Relaxed structures from a DFT study of Mn at the coincidence interface of Ru(0001) with O-terminated α-quartz SiO2(0001)

They can include metastable forms and reference structures, such as a clean host or a free molecule. Learned potentials proposed many of the starting structures, and made any amorphous part.

A slab (MnO48Ru91Si20, net moment 3.9 μB), relaxed in r2SCAN with the first 25 atoms held:
160
Lattice="9.4652 2.342 0 -6.7608 7.0261 0 0 0 37.14" pbc="T T F"
Si 2.09 1.326 15.209
Si 6.592 3.058 15.228
Si 3.557 6.033 15.206
Si -1.089 5.077 15.303
O 6.552 4.449 16.041
O 3.452 4.636 15.992
O 1.813 2.608 16.143
O -4.709 7.048 16.205
O 6.249 1.89 16.342
O -1.665 6.231 16.326
O 3.222 7.204 16.305
O -0.812 3.856 16.372
Ru -3.401 7.061 17.901
Ru -0.624 2.4 18.028
Ru 2.076 2.408 18.04
Ru 4.856 2.367 17.996
Ru -1.95 4.682 17.99
Ru 0.694 4.678 18.018
Ru 3.458 4.68 17.973
Ru 6.185 4.686 17.969
Ru 2.101 7.044 17.993
Ru -5.979 7.071 17.987
Ru -0.599 7.055 17.959
Ru 4.692 7.06 17.988
Ru 7.449 2.318 18.052
O -1.025 1.634 6.498
O 3.564 2.67 6.605
O -4.176 4.887 6.571
O 0.576 6.062 6.561
O -0.007 7.235 7.5
O -1.491 2.723 7.592
O 3.1 3.805 7.649
O -4.788 6.005 7.562
Si -0.611 1.431 8.048
Si 4.044 2.578 8.148
Si 0.895 6.049 8.146
Si -3.848 4.816 8.152
O 0.887 1.582 8.561
O 5.557 2.834 8.575
O 2.338 6.388 8.736
O -2.425 5.203 8.754
O 8.149 2.682 8.996
O 4.929 6.061 9.121
O 3.421 1.506 9.181
O 0.181 5.013 9.157
Si 6.694 2.538 9.675
Si 1.921 1.338 9.769
Si -1.279 4.871 9.833
Si 3.465 5.97 9.806
O -0.182 8.07 10.275
O -1.44 3.368 10.403
O 3.208 4.478 10.378
O -4.975 6.906 10.443
O 1.65 2.442 10.923
O 6.554 3.59 10.899
O -1.418 5.908 11.072
O 3.398 6.966 11.075
Si -2.203 2.536 11.563
Si 2.359 3.744 11.552
Si -0.811 7.321 11.565
Si -5.543 6.021 11.677
O 4.777 1.184 12.211
O 1.243 4.711 12.206
O 6.134 5.78 12.273
O 2.642 9.063 12.371
O -1.116 2.091 12.666
O 3.357 3.326 12.738
O -4.343 5.786 12.749
O 0.35 7.099 12.673
Si 1.143 5.863 13.341
Si -0.417 0.859 13.433
Si 4.315 2.207 13.369
Si -3.562 4.538 13.434
O 2.6 6.242 13.905
O 0.983 1.335 14.049
O 5.572 2.992 13.991
O -2.128 4.922 14.082
O 3.551 1.375 14.517
O 8.068 2.717 14.624
O 5.04 6.297 14.647
O 0.338 5.393 14.658
Ru -0.61 0.801 20.036
Ru 2.095 0.8 20.029
Ru -1.985 3.145 20.042
Ru 3.448 3.147 20.047
Ru -3.328 5.505 20.005
Ru -0.628 5.506 20.026
Ru 2.084 5.487 20.018
Ru 4.794 5.492 20.019
Ru -1.967 7.826 20.021
Ru 3.419 7.839 20.047
Ru 0.734 3.143 20.063
Ru 6.14 3.169 20.057
Ru 0.732 7.831 20.069
Ru -0.623 2.371 22.185
Ru 2.091 2.371 22.174
Ru 4.784 2.37 22.17
Ru 7.498 2.381 22.186
Ru -1.985 4.717 22.159
Ru 0.738 4.719 22.169
Ru 3.438 4.716 22.175
Ru 6.13 4.726 22.176
Ru 2.084 7.048 22.176
Ru -6.029 7.063 22.181
Ru -3.32 7.057 22.165
Ru -0.624 7.056 22.171
Ru 4.79 7.055 22.169
Ru -0.618 0.811 24.321
Ru 2.086 0.809 24.324
Ru -1.972 3.155 24.319
Ru 0.731 3.154 24.322
Ru 3.436 3.156 24.316
Ru 6.139 3.154 24.322
Ru -3.328 5.498 24.317
Ru -0.622 5.495 24.312
Ru 2.085 5.496 24.322
Ru 4.786 5.5 24.32
Ru -1.973 7.836 24.318
Ru 0.732 7.838 24.32
Ru 3.436 7.837 24.327
Ru -0.621 2.376 26.458
Ru 2.085 2.377 26.455
Ru 4.789 2.374 26.451
Ru 7.491 2.373 26.454
Ru -1.971 4.716 26.452
Ru 0.729 4.716 26.453
Ru 3.437 4.715 26.454
Ru 6.141 4.715 26.452
Ru -6.028 7.058 26.465
Ru -3.323 7.059 26.451
Ru -0.623 7.058 26.452
Ru 2.086 7.059 26.461
Ru 4.786 7.06 26.463
Ru -0.629 0.813 28.582
Ru 2.092 0.818 28.582
Ru -1.973 3.158 28.589
Ru 0.731 3.154 28.59
Ru 3.438 3.154 28.598
Ru 6.139 3.154 28.598
Ru -3.319 5.504 28.584
Ru -0.619 5.497 28.589
Ru 2.088 5.49 28.582
Ru 4.788 5.487 28.581
Ru -1.972 7.841 28.599
Ru 0.724 7.844 28.582
Ru 3.436 7.839 28.604
Ru -0.622 2.364 30.637
Ru 2.077 2.375 30.641
Ru 4.789 2.376 30.643
Ru 7.491 2.373 30.647
Ru -1.982 4.725 30.636
Ru 0.743 4.721 30.637
Ru 3.437 4.718 30.648
Ru 6.143 4.724 30.641
Ru -3.326 7.06 30.647
Ru -0.616 7.055 30.64
Ru 2.035 7.034 30.656
Ru 4.836 7.029 30.658
Ru -6.026 7.118 30.658
Mn 3.437 7.84 32.632
